Relaxed crystal structures

CaV2O6 (I4/mmm), relaxed in HSE06:
{"group": "I4/mmm", "cell": {"a": 3.606, "c": 19.496}, "sites": [["Ca", "2b", 0.5, 0.5, 0], ["V", "4e", 0, 0, 0.1096], ["O", "8g", 0, 0.5, 0.0789], ["O", "4e", 0, 0, 0.1884]]}

CaV2O6 (I4mm), relaxed in HSE06:
{"group": "I4mm", "cell": {"a": 4.992, "c": 9.373}, "sites": [["Ca", "2a", 0, 0, 0], ["V", "4b", 0, 0.5, 0.22], ["O", "4b", 0, 0.5, 0.3918], ["O", "8c", 0.2484, 0.2484, 0.167]]}

CaV2O6 (Pmn21), relaxed in HSE06:
{"group": "Pmn2_1", "cell": {"a": 5.023, "b": 5.017, "c": 9.294}, "sites": [["Ca", "2a", 0, 0.2327, 0], ["V", "2a", 0, 0.7344, 0.277], ["V", "2a", 0, 0.7638, 0.7762], ["O", "2a", 0, 0.731, 0.103], ["O", "2a", 0, 0.7606, 0.6022], ["O", "4b", 0.2433, 0.4757, 0.8298], ["O", "4b", 0.2471, 0.021, 0.3289]]}

V2O5 (Ama2), relaxed in HSE06:
{"group": "Ama2", "cell": {"a": 9.029, "b": 7.496, "c": 7.473}, "sites": [["V", "4a", 0, 0, 0], ["V", "4b", 0.25, 0.206, 0.2975], ["O", "4b", 0.25, 0.0607, 0.4439], ["O", "8c", 0.1088, 0.127, 0.1303], ["O", "8c", 0.1071, 0.8671, 0.8691]]}

V2O5 (P6/mmm), relaxed in HSE06:
{"group": "P6/mmm", "cell": {"a": 6.079, "c": 3.597}, "sites": [["V", "2c", "1/3", "2/3", 0], ["O", "3f", 0.5, 0, 0], ["O", "2d", "1/3", "2/3", 0.5]]}
